Relaxed structures: Fd-3m CoAl2O4(100) on I-4 Cu2ZnSnSe4(100)

2 cells of CoAl2O4(100) on 1 of Cu2ZnSnSe4(100), with [011] along [010]; the film is strained by −0.5% and −0.7% in the plane and +0.8% along its normal. The learned potential PET-MAD placed the film on the substrate, for up to three pairs of terminations. DFT then relaxed up to 6 Å on each side of the interface, with the rest of the substrate held and the rest of the film rigid, and the same atoms of each slab alone.

The interface (36 Al, 18 Co, 16 Cu, 72 O, 32 Se, 8 Sn and 8 Zn atoms), relaxed in r2SCAN+rVV10:
190
Lattice="5.6784 0 0 0 11.3305 0 0 0 56" pbc="T T F"
Se 0.955 10.595 6.959
Se 4.841 0.908 7.086
Sn 0.591 3.031 8.169
Zn 2.81 0.097 8.471
Cu 0.47 9.152 8.689
Cu 2.75 5.533 9.332
Se 1.232 7.155 9.754
Se 4.255 9.961 9.841
Se 4.369 4.069 9.865
Se 1.506 1.418 10.039
Cu 2.875 2.86 11.331
Zn 5.605 5.606 11.284
Sn 2.828 8.493 11.341
Cu 5.67 11.322 11.254
Se 4.205 1.359 12.633
Se 1.518 4.307 12.678
Se 4.312 7.024 12.829
Se 1.321 9.972 12.784
Zn 2.839 0 14.151
Sn 0 2.833 14.151
Cu 2.839 5.665 14.151
Cu 0 8.498 14.151
Se 1.366 7.024 15.472
Se 4.357 9.972 15.517
Se 4.161 4.307 15.624
Se 1.473 1.359 15.668
Cu 0 0 16.99
Cu 2.839 2.833 16.99
Zn 0 5.665 16.99
Sn 2.839 8.498 16.99
Se 4.205 1.359 18.312
Se 1.518 4.307 18.356
Se 4.312 7.024 18.508
Se 1.321 9.972 18.463
Zn 2.839 0 19.829
Sn 0 2.833 19.829
Cu 2.839 5.665 19.829
Cu 0 8.498 19.829
Se 1.366 7.024 21.151
Se 4.357 9.972 21.196
Se 1.473 1.359 21.347
Se 4.161 4.307 21.302
Cu 0 0 22.668
Cu 2.839 2.833 22.668
Zn 0 5.665 22.668
Sn 2.839 8.498 22.668
Se 4.205 1.359 23.99
Se 1.518 4.307 24.035
Se 4.353 7.096 24.205
Se 1.319 9.969 24.166
Cu 2.722 5.84 25.447
Sn 0.098 2.717 25.463
Zn 2.869 11.29 25.526
Cu 5.653 8.569 25.649
Se 4.178 4.308 26.671
Se 1.487 7.23 26.944
Se 1.618 1.409 27.009
Se 4.331 10.034 27.103
Zn 0.157 5.528 27.948
Cu 0.032 0.14 28.217
Cu 3.669 3.653 28.779
Sn 2.88 8.658 28.881
Se 1.418 3.979 29.372
Se 4.245 6.476 29.598
O 0.414 0.722 30.03
O 1.277 9.132 30.06
Al 0.04 2.322 30.531
O 4.311 3.337 30.512
Al 5.489 8.315 30.476
O 4.096 9.404 30.472
Co 1.121 10.796 31.28
Co 1.198 4.98 31.441
O 5.325 7.858 32.21
O 5.367 2.093 32.323
Al 4 3.546 32.302
Al 3.891 9.296 32.344
O 2.864 2.115 32.377
O 2.842 7.801 32.364
O 2.791 5.016 32.503
O 5.308 5.045 32.522
Al 4.035 6.468 32.507
O 2.7 10.726 32.521
O 5.257 10.684 32.549
Al 4.027 0.783 32.619
Co 1.293 2.113 33.447
Co 1.24 7.8 33.39
O 4.053 3.731 34.292
O 4.002 9.391 34.3
O 4.028 0.553 34.425
O 4.058 6.238 34.36
Al 2.631 4.967 34.461
Al 5.468 4.965 34.451
Al 2.584 10.628 34.471
Al 5.445 10.608 34.46
O 1.181 0.555 34.599
O 1.208 3.708 34.568
O 1.207 6.232 34.573
O 1.179 9.354 34.575
Co 4.032 2.19 35.484
Co 4.029 7.838 35.476
O 2.455 4.959 36.362
O 5.608 4.958 36.362
O 2.455 10.624 36.362
O 5.608 10.624 36.362
Al 1.192 0.71 36.492
Al 1.192 3.542 36.494
Al 1.192 6.375 36.492
Al 1.192 9.208 36.494
O 2.455 2.126 36.625
O 5.608 2.126 36.625
O 2.455 7.791 36.625
O 5.608 7.791 36.625
Co 4.031 4.959 37.499
Co 4.031 10.624 37.499
O 1.193 0.851 38.4
O 1.192 3.401 38.4
O 1.193 6.517 38.4
O 1.192 9.066 38.4
Al 2.612 2.126 38.526
Al 5.451 2.126 38.526
Al 2.612 7.791 38.526
Al 5.451 7.791 38.526
O 4.032 0.851 38.653
O 4.031 3.401 38.652
O 4.032 6.516 38.653
O 4.031 9.066 38.652
Co 1.192 4.959 39.553
Co 1.192 10.624 39.553
O 2.769 2.126 40.428
O 5.294 2.126 40.428
O 2.769 7.791 40.428
O 5.294 7.791 40.428
Al 4.032 0.71 40.56
Al 4.031 3.543 40.558
Al 4.032 6.375 40.56
Al 4.031 9.208 40.558
O 2.768 4.959 40.691
O 5.294 4.959 40.691
O 2.768 10.624 40.691
O 5.294 10.624 40.691
Co 1.192 2.126 41.565
Co 1.192 7.791 41.565
O 4.031 0.568 42.467
O 4.032 3.684 42.466
O 4.031 6.233 42.467
O 4.032 9.349 42.466
Al 2.612 4.958 42.593
Al 5.451 4.958 42.593
Al 2.612 10.623 42.593
Al 5.451 10.624 42.593
O 1.192 0.569 42.718
O 1.192 3.683 42.719
O 1.192 6.234 42.718
O 1.192 9.349 42.719
Co 4.103 2.127 43.603
Co 4.103 7.792 43.603
O 2.466 4.95 44.495
O 5.604 4.96 44.513
O 2.466 10.615 44.495
O 5.604 10.625 44.513
Al 1.209 0.725 44.605
Al 1.168 3.558 44.636
Al 1.209 6.39 44.605
Al 1.168 9.224 44.636
O 2.477 2.2 44.664
O 2.477 7.865 44.664
O 5.633 2.134 44.785
O 5.633 7.799 44.785
Co 4.03 4.772 45.635
Co 4.03 10.438 45.635
O 1.329 0.87 46.438
O 1.329 6.535 46.438
Al 2.698 2.178 46.469
Al 2.698 7.844 46.469
O 3.937 0.801 46.697
O 1.249 3.38 46.707
O 3.937 6.467 46.697
O 1.249 9.045 46.707
Al 5.539 2.015 46.819
Al 5.539 7.68 46.819
O 4.122 3.25 46.856
O 4.122 8.915 46.856
Co 1.356 5.155 47.856
Co 1.356 10.82 47.856
Al 4.116 0.204 48.383
Al 4.116 5.87 48.383
O 5.639 0.951 48.515
O 5.639 6.616 48.515
O 2.781 5.162 49.057
O 2.781 10.827 49.057

The strained slab of Fd-3m CoAl2O4(100) alone (36 Al, 18 Co and 72 O atoms), relaxed in r2SCAN+rVV10:
126
Lattice="5.6784 0 0 0 11.3305 0 0 0 33.6" pbc="T T F"
O 1.124 9.511 7.187
O 1.698 3.515 7.418
Co 2.64 10.424 7.356
O 3.472 0.8 7.784
Al 2.39 2.101 7.994
O 3.997 9.292 7.992
Al 5.67 9.352 8.404
Co 1.248 4.627 8.804
Al 4.026 0.647 9.649
O 5.176 2.143 9.625
O 5.305 7.852 9.569
O 2.728 2.249 9.728
O 2.769 7.648 9.796
Al 3.671 9.175 9.781
O 5.317 10.569 9.791
O 2.856 4.956 9.891
O 5.323 4.978 9.859
Al 4.086 6.467 9.93
O 2.68 10.676 9.944
Al 4.076 3.505 10.007
Co 1.05 2.098 10.779
Co 1.153 7.786 10.785
O 4.065 0.555 11.644
O 4.003 9.368 11.675
Al 5.454 10.6 11.739
O 4.065 3.723 11.794
O 4.094 6.213 11.753
Al 2.595 10.665 11.791
O 1.209 3.7 11.929
Al 2.629 4.979 11.854
Al 5.494 4.973 11.871
O 1.177 0.577 11.955
O 1.215 6.218 11.955
O 1.178 9.357 11.95
Co 4.04 2.053 12.856
Co 4.034 7.849 12.857
O 2.458 4.964 13.729
O 5.611 4.964 13.73
O 2.458 10.629 13.729
O 5.611 10.629 13.73
Al 1.195 0.715 13.86
Al 1.195 3.548 13.862
Al 1.195 6.38 13.86
Al 1.195 9.213 13.862
O 2.458 2.131 13.993
O 5.611 2.131 13.992
O 2.458 7.796 13.993
O 5.611 7.796 13.992
Co 4.034 4.964 14.867
Co 4.034 10.629 14.867
O 1.196 0.857 15.768
O 1.195 3.406 15.768
O 1.196 6.522 15.768
O 1.195 9.071 15.768
Al 2.615 2.131 15.894
Al 5.454 2.131 15.894
Al 2.615 7.796 15.894
Al 5.454 7.796 15.894
O 4.035 0.856 16.02
O 4.034 3.406 16.02
O 4.035 6.521 16.02
O 4.034 9.072 16.02
Co 1.195 4.964 16.921
Co 1.195 10.629 16.921
O 2.772 2.131 17.796
O 5.297 2.131 17.796
O 2.772 7.796 17.796
O 5.297 7.797 17.796
Al 4.035 0.715 17.928
Al 4.034 3.548 17.926
Al 4.035 6.38 17.928
Al 4.034 9.213 17.926
O 2.771 4.964 18.059
O 5.297 4.964 18.059
O 2.771 10.629 18.059
O 5.297 10.629 18.059
Co 1.195 2.131 18.933
Co 1.195 7.797 18.933
O 4.034 0.573 19.835
O 4.035 3.689 19.834
O 4.034 6.239 19.835
O 4.035 9.354 19.834
Al 2.615 4.963 19.96
Al 5.454 4.963 19.961
Al 2.615 10.629 19.96
Al 5.454 10.629 19.961
O 1.195 0.574 20.086
O 1.196 3.689 20.087
O 1.195 6.239 20.086
O 1.196 9.354 20.087
Co 4.106 2.132 20.971
Co 4.106 7.797 20.971
O 2.469 4.955 21.863
O 5.606 4.965 21.88
O 2.469 10.62 21.863
O 5.606 10.63 21.88
Al 1.212 0.73 21.974
O 2.48 2.205 22.032
Al 1.171 3.564 22.004
Al 1.212 6.396 21.974
O 2.48 7.87 22.032
Al 1.171 9.229 22.004
O 5.636 2.139 22.153
O 5.636 7.804 22.153
Co 4.033 4.778 23.003
Co 4.033 10.443 23.003
O 1.332 0.875 23.806
Al 2.701 2.183 23.837
O 1.332 6.54 23.806
Al 2.701 7.849 23.837
O 3.94 0.807 24.065
O 1.252 3.385 24.075
O 3.94 6.472 24.065
O 1.252 9.05 24.075
Al 5.542 2.02 24.187
O 4.125 3.255 24.224
Al 5.542 7.685 24.187
O 4.125 8.92 24.224
Co 1.359 5.16 25.224
Co 1.359 10.825 25.224
Al 4.119 0.21 25.751
Al 4.119 5.875 25.751
O 5.642 0.956 25.883
O 5.642 6.622 25.883
O 2.784 5.167 26.425
O 2.784 10.832 26.425

The interface (36 Al, 18 Co, 16 Cu, 72 O, 32 Se, 8 Sn and 8 Zn atoms), relaxed in r2SCAN+rVV10:
190
Lattice="5.6784 0 0 0 11.3305 0 0 0 56" pbc="T T F"
Se 0.955 10.595 7.019
Se 4.841 0.908 7.146
Sn 0.591 3.031 8.229
Zn 2.81 0.097 8.531
Cu 0.47 9.152 8.749
Cu 2.75 5.533 9.392
Se 1.232 7.155 9.814
Se 4.369 4.069 9.925
Se 4.255 9.961 9.901
Se 1.506 1.418 10.098
Zn 5.605 5.606 11.344
Cu 5.67 11.322 11.314
Cu 2.875 2.86 11.39
Sn 2.828 8.493 11.401
Se 4.205 1.359 12.693
Se 1.518 4.307 12.738
Se 1.321 9.972 12.844
Se 4.312 7.024 12.889
Zn 2.839 0 14.211
Sn 0 2.833 14.211
Cu 2.839 5.665 14.211
Cu 0 8.498 14.211
Se 1.366 7.024 15.532
Se 4.357 9.972 15.577
Se 1.473 1.359 15.728
Se 4.161 4.307 15.684
Cu 0 0 17.05
Cu 2.839 2.833 17.05
Zn 0 5.665 17.05
Sn 2.839 8.498 17.05
Se 4.205 1.359 18.371
Se 1.518 4.307 18.416
Se 1.321 9.972 18.523
Se 4.312 7.024 18.568
Zn 2.839 0 19.889
Sn 0 2.833 19.889
Cu 2.839 5.665 19.889
Cu 0 8.498 19.889
Se 1.366 7.024 21.211
Se 4.357 9.972 21.256
Se 1.473 1.359 21.407
Se 4.161 4.307 21.362
Cu 0 0 22.728
Cu 2.839 2.833 22.728
Zn 0 5.665 22.728
Sn 2.839 8.498 22.728
Se 4.205 1.359 24.05
Se 1.518 4.307 24.095
Se 4.293 6.992 24.238
Se 1.286 9.935 24.2
Zn 2.852 11.283 25.495
Sn 5.641 2.857 25.57
Cu 2.886 5.618 25.619
Cu 5.662 8.43 25.569
Se 1.389 7.005 26.875
Se 4.313 9.917 26.903
Se 1.548 1.385 26.96
Se 4.192 4.3 27.176
Cu 5.476 0.221 27.99
Cu 2.925 2.65 28.467
Zn 0.3 5.451 28.46
Sn 2.623 8.655 28.52
Se 4.485 7.141 29.644
Se 4.704 1.583 29.701
O 1.522 4.862 29.87
O 2.225 10.233 29.858
O 1.736 1.914 30.094
O 1.603 7.715 30.143
Al 2.694 0.529 30.315
Al 2.412 6.21 30.457
Co 1.524 3.377 31.172
Co 1.556 9.164 31.362
O 3.159 0.328 32.117
O 3.091 6.01 32.141
Al 4.496 1.795 32.284
O 5.554 6.018 32.324
Al 4.446 7.454 32.336
O 5.602 0.335 32.384
O 3.179 3.246 32.428
O 0.011 3.259 32.484
Al 4.412 4.648 32.529
O 3.182 8.903 32.474
O 5.662 8.913 32.48
Al 4.423 10.343 32.558
Co 1.568 0.346 33.314
Co 1.491 5.995 33.353
O 4.395 1.938 34.239
O 4.385 4.442 34.347
O 4.397 7.598 34.256
Al 0.156 3.169 34.396
Al 2.974 3.163 34.372
Al 0.152 8.845 34.415
Al 2.977 8.835 34.405
O 4.387 10.101 34.371
O 1.571 1.905 34.508
O 1.568 4.442 34.524
O 1.564 7.572 34.508
O 1.571 10.107 34.519
Co 4.41 0.405 35.431
Co 4.408 6.046 35.436
O 0.306 3.169 36.303
O 2.832 3.169 36.303
O 0.306 8.834 36.303
O 2.832 8.834 36.303
Al 1.569 1.753 36.435
Al 1.569 4.585 36.433
Al 1.569 7.418 36.435
Al 1.569 10.251 36.433
O 0.306 0.336 36.566
O 2.832 0.336 36.566
O 0.306 6.002 36.566
O 2.832 6.002 36.566
Co 4.408 3.169 37.44
Co 4.408 8.834 37.44
O 1.57 1.611 38.341
O 1.569 4.727 38.341
O 1.57 7.276 38.341
O 1.569 10.392 38.341
Al 0.15 0.336 38.467
Al 2.989 0.336 38.467
Al 0.15 6.001 38.467
Al 2.989 6.001 38.467
O 4.409 1.611 38.593
O 4.408 4.726 38.594
O 4.409 7.277 38.593
O 4.408 10.392 38.594
Co 1.569 3.169 39.494
Co 1.569 8.834 39.494
O 3.146 0.337 40.369
O 5.671 0.336 40.369
O 3.146 6.002 40.369
O 5.671 6.002 40.369
Al 4.409 1.753 40.499
Al 4.408 4.585 40.502
Al 4.409 7.418 40.499
Al 4.408 10.251 40.502
O 3.145 3.169 40.632
O 5.671 3.169 40.632
O 3.145 8.834 40.632
O 5.671 8.834 40.632
Co 1.569 0.337 41.507
Co 1.569 6.002 41.507
O 4.408 1.894 42.408
O 4.409 4.444 42.408
O 4.408 7.56 42.408
O 4.409 10.109 42.408
Al 0.15 3.169 42.534
Al 2.989 3.169 42.534
Al 0.15 8.834 42.534
Al 2.989 8.834 42.534
O 1.569 1.894 42.66
O 1.569 4.444 42.659
O 1.569 7.559 42.66
O 1.569 10.109 42.659
Co 4.337 0.338 43.545
Co 4.337 6.003 43.545
O 0.291 3.164 44.436
O 0.291 8.83 44.436
O 2.832 3.173 44.452
Al 1.547 4.603 44.548
O 2.832 8.838 44.452
Al 1.547 10.268 44.548
O 0.282 0.414 44.606
Al 1.588 1.772 44.58
O 0.282 6.079 44.606
Al 1.588 7.437 44.58
O 2.804 0.348 44.727
O 2.804 6.014 44.727
Co 4.406 2.987 45.568
Co 4.406 8.652 45.568
Al 0.064 0.394 46.414
O 1.428 4.75 46.379
Al 0.064 6.059 46.414
O 1.428 10.415 46.379
O 1.511 1.594 46.647
O 4.498 4.684 46.631
O 1.511 7.259 46.647
O 4.498 10.349 46.631
Al 2.899 0.225 46.757
O 4.315 1.47 46.797
Al 2.899 5.89 46.757
O 4.315 7.135 46.797
Co 1.409 3.369 47.806
Co 1.409 9.035 47.806
Al 4.321 4.06 48.313
Al 4.321 9.725 48.313
O 2.796 4.799 48.458
O 2.796 10.464 48.458
O 5.657 3.368 48.998
O 5.657 9.033 48.998

The strained slab of Fd-3m CoAl2O4(100) alone (36 Al, 18 Co and 72 O atoms), relaxed in r2SCAN+rVV10:
126
Lattice="5.6784 0 0 0 11.3305 0 0 0 33.6" pbc="T T F"
O 1.998 4.798 7.287
O 1.058 1.9 7.416
O 1.252 10.111 7.398
Al 2.622 6.167 7.946
O 3.437 7.667 7.903
Al 1.042 0.344 7.952
Co 1.563 3.368 8.416
Co 1.822 8.828 8.507
O 0.025 0.356 9.502
O 3.267 0.384 9.525
O 5.519 6.05 9.535
Al 4.362 7.507 9.585
O 3.1 5.928 9.678
O 0.002 8.881 9.742
Al 4.431 1.794 9.782
O 3.187 3.2 9.79
O 5.677 3.222 9.823
Al 4.429 4.642 9.886
O 3.144 8.991 9.943
Al 4.441 10.321 9.854
Co 1.689 0.34 10.706
Co 1.402 6.011 10.678
O 4.43 1.924 11.636
O 4.42 7.614 11.602
Al 0.178 3.182 11.749
Al 2.983 3.19 11.737
O 4.417 4.434 11.706
Al 0.181 8.83 11.712
O 4.481 10.138 11.683
Al 3.008 8.85 11.772
O 1.586 1.905 11.861
O 1.572 4.449 11.87
O 1.577 7.575 11.862
O 1.587 10.129 11.883
Co 4.421 0.373 12.811
Co 4.415 6.071 12.774
O 0.314 3.178 13.656
O 2.839 3.178 13.657
O 0.314 8.844 13.656
O 2.839 8.843 13.657
Al 1.577 1.762 13.789
Al 1.577 4.595 13.787
Al 1.577 7.427 13.789
Al 1.577 10.26 13.787
O 0.314 0.345 13.919
O 2.84 0.346 13.919
O 0.314 6.011 13.919
O 2.84 6.011 13.919
Co 4.416 3.178 14.794
Co 4.416 8.844 14.794
O 1.577 1.62 15.695
O 1.576 4.736 15.695
O 1.577 7.285 15.695
O 1.576 10.401 15.695
Al 0.157 0.345 15.821
Al 2.996 0.345 15.821
Al 0.157 6.011 15.821
Al 2.996 6.01 15.821
O 4.416 1.621 15.947
O 4.416 4.736 15.947
O 4.416 7.286 15.947
O 4.416 10.401 15.947
Co 1.577 3.178 16.848
Co 1.577 8.844 16.848
O 0 0.345 17.723
O 3.153 0.346 17.723
O 0 6.011 17.723
O 3.153 6.011 17.723
Al 4.416 1.762 17.853
Al 4.416 4.595 17.855
Al 4.416 7.427 17.853
Al 4.416 10.26 17.855
O 0.001 3.178 17.986
O 3.153 3.178 17.986
O 0.001 8.843 17.986
O 3.153 8.843 17.986
Co 1.577 0.346 18.86
Co 1.577 6.011 18.86
O 4.415 1.903 19.761
O 4.417 4.453 19.762
O 4.415 7.569 19.761
O 4.417 10.118 19.762
Al 0.157 3.178 19.887
Al 2.996 3.178 19.887
Al 0.157 8.843 19.887
Al 2.996 8.843 19.887
O 1.576 1.903 20.014
O 1.577 4.453 20.013
O 1.576 7.568 20.014
O 1.577 10.118 20.013
Co 4.345 0.347 20.899
Co 4.345 6.012 20.899
O 0.298 3.174 21.79
O 2.84 3.182 21.806
O 0.298 8.839 21.79
O 2.84 8.847 21.806
Al 1.596 1.781 21.933
Al 1.555 4.612 21.902
Al 1.596 7.447 21.933
Al 1.555 10.278 21.902
O 0.29 0.423 21.96
O 0.29 6.088 21.96
O 2.812 0.357 22.08
O 2.812 6.023 22.08
Co 4.414 2.996 22.922
Co 4.414 8.662 22.922
O 1.436 4.759 23.733
O 1.436 10.424 23.733
Al 0.072 0.403 23.768
Al 0.072 6.068 23.768
O 1.518 1.603 24.001
O 4.505 4.693 23.985
O 1.518 7.269 24.001
O 4.505 10.358 23.985
Al 2.906 0.234 24.111
Al 2.906 5.899 24.111
O 4.322 1.479 24.151
O 4.322 7.144 24.151
Co 1.417 3.379 25.16
Co 1.417 9.044 25.16
Al 4.328 4.069 25.666
Al 4.328 9.734 25.666
O 2.804 4.808 25.811
O 2.804 10.473 25.811
O 5.664 3.377 26.351
O 5.664 9.042 26.351

The interface (36 Al, 18 Co, 16 Cu, 72 O, 32 Se, 8 Sn and 8 Zn atoms), relaxed in r2SCAN+rVV10:
190
Lattice="5.6784 0 0 0 11.3305 0 0 0 56" pbc="T T F"
Se 1.311 4.441 6.881
Se 4.395 1.289 6.959
Sn 0.035 2.936 8.344
Zn 3.072 0.709 8.729
Cu 2.566 5.009 8.671
Cu 0.001 8.505 9.581
Se 1.52 6.89 9.877
Se 4.139 10.083 9.922
Se 1.338 1.431 10.113
Se 4.228 4.235 10.081
Cu 2.819 2.809 11.414
Zn 5.675 5.664 11.422
Cu 5.63 11.252 11.415
Sn 2.82 8.485 11.456
Se 4.205 1.359 12.763
Se 1.518 4.307 12.808
Se 1.321 9.972 12.914
Se 4.312 7.024 12.959
Zn 2.839 0 14.281
Sn 0 2.833 14.281
Cu 2.839 5.665 14.281
Cu 0 8.498 14.281
Se 1.366 7.024 15.602
Se 4.357 9.972 15.647
Se 1.473 1.359 15.798
Se 4.161 4.307 15.754
Cu 0 0 17.12
Cu 2.839 2.833 17.12
Zn 0 5.665 17.12
Sn 2.839 8.498 17.12
Se 4.205 1.359 18.441
Se 1.518 4.307 18.486
Se 4.312 7.024 18.638
Se 1.321 9.972 18.593
Zn 2.839 0 19.959
Sn 0 2.833 19.959
Cu 2.839 5.665 19.959
Cu 0 8.498 19.959
Se 1.366 7.024 21.281
Se 4.357 9.972 21.325
Se 4.161 4.307 21.432
Se 1.473 1.359 21.477
Cu 0 0 22.798
Cu 2.839 2.833 22.798
Zn 0 5.665 22.798
Sn 2.839 8.498 22.798
Se 4.205 1.359 24.12
Se 1.518 4.307 24.165
Se 4.235 6.931 24.282
Se 1.357 9.98 24.268
Cu 0.018 8.351 25.435
Zn 2.915 0.014 25.671
Sn 5.663 2.831 25.654
Cu 2.813 5.602 25.732
Se 4.45 9.826 26.8
Se 1.334 7.047 26.907
Se 1.415 1.303 27.136
Se 4.173 4.293 27.251
Cu 2.624 3.025 28.363
Sn 2.306 9.069 28.425
Zn 5.614 5.844 28.501
Cu 0.037 10.801 28.529
Se 4.036 7.378 29.646
Se 3.699 11.007 29.847
O 1.829 2.729 30.113
O 0.96 5.435 30.119
O 1.238 8.333 30.151
O 0.789 11.179 30.26
Al 1.937 1.083 30.532
Al 1.925 6.789 30.535
Co 0.973 3.945 31.301
Co 0.897 9.685 31.422
O 2.475 1.129 32.299
O 2.506 6.705 32.276
O 4.915 1.129 32.453
O 4.949 6.724 32.529
Al 3.819 8.135 32.532
Al 3.801 11.005 32.452
Al 3.764 2.486 32.637
O 2.54 3.944 32.622
O 5.03 3.915 32.563
O 2.527 9.555 32.589
O 5.038 9.564 32.62
Al 3.808 5.354 32.656
Co 0.855 1.089 33.454
Co 0.909 6.757 33.482
O 3.748 8.329 34.425
O 3.752 10.843 34.394
O 3.758 2.675 34.467
Al 2.333 3.922 34.549
Al 5.208 3.913 34.549
O 3.768 5.161 34.48
Al 2.338 9.59 34.506
Al 5.184 9.59 34.53
O 0.924 10.857 34.645
O 0.929 2.651 34.653
O 0.932 5.186 34.657
O 0.927 8.319 34.656
Co 3.768 1.055 35.561
Co 3.77 6.776 35.574
O 2.191 3.922 36.44
O 5.345 3.922 36.44
O 2.191 9.587 36.44
O 5.345 9.587 36.44
Al 0.929 2.506 36.573
Al 0.929 5.338 36.571
Al 0.929 8.171 36.573
Al 0.929 11.004 36.571
O 2.192 1.089 36.703
O 5.344 1.089 36.703
O 2.192 6.754 36.703
O 5.344 6.754 36.703
Co 3.768 3.922 37.578
Co 3.768 9.587 37.578
O 0.929 2.364 38.479
O 0.928 5.48 38.479
O 0.929 8.029 38.479
O 0.928 11.145 38.479
Al 2.349 1.089 38.605
Al 5.188 1.089 38.605
Al 2.349 6.754 38.605
Al 5.188 6.754 38.605
O 3.768 2.364 38.731
O 3.768 5.479 38.731
O 3.768 8.03 38.731
O 3.768 11.144 38.731
Co 0.929 3.922 39.632
Co 0.929 9.587 39.632
O 2.505 1.089 40.506
O 5.031 1.089 40.507
O 2.505 6.755 40.506
O 5.031 6.754 40.507
Al 3.768 2.506 40.637
Al 3.768 5.338 40.639
Al 3.768 8.171 40.637
Al 3.768 11.004 40.639
O 2.505 3.922 40.77
O 5.031 3.922 40.77
O 2.505 9.587 40.77
O 5.031 9.587 40.77
Co 0.929 1.089 41.644
Co 0.929 6.755 41.644
O 3.767 2.647 42.545
O 3.769 5.197 42.545
O 3.767 8.312 42.545
O 3.769 10.862 42.545
Al 2.348 3.922 42.671
Al 5.188 3.921 42.671
Al 2.348 9.587 42.671
Al 5.188 9.587 42.671
O 0.929 2.647 42.797
O 0.929 5.197 42.797
O 0.929 8.312 42.797
O 0.929 10.862 42.797
Co 3.697 1.091 43.683
Co 3.697 6.756 43.683
O 2.192 3.925 44.59
O 5.329 3.917 44.574
O 2.192 9.591 44.59
O 5.329 9.582 44.574
O 5.32 1.167 44.744
Al 0.948 2.525 44.717
Al 0.907 5.356 44.686
O 5.32 6.832 44.744
Al 0.948 8.19 44.717
Al 0.907 11.021 44.686
O 2.164 1.101 44.864
O 2.164 6.766 44.864
Co 3.766 3.74 45.706
Co 3.766 9.405 45.706
O 0.788 5.502 46.517
O 0.788 11.168 46.517
Al 5.102 1.146 46.552
Al 5.102 6.812 46.552
O 0.871 2.347 46.785
O 3.858 5.437 46.769
O 0.871 8.012 46.785
O 3.858 11.102 46.769
Al 2.258 0.977 46.894
O 3.674 2.222 46.934
Al 2.258 6.643 46.894
O 3.674 7.888 46.934
Co 0.769 4.122 47.944
Co 0.769 9.787 47.944
Al 3.68 4.813 48.45
Al 3.68 10.478 48.45
O 2.156 5.552 48.595
O 2.156 11.217 48.595
O 5.016 4.12 49.135
O 5.016 9.786 49.135
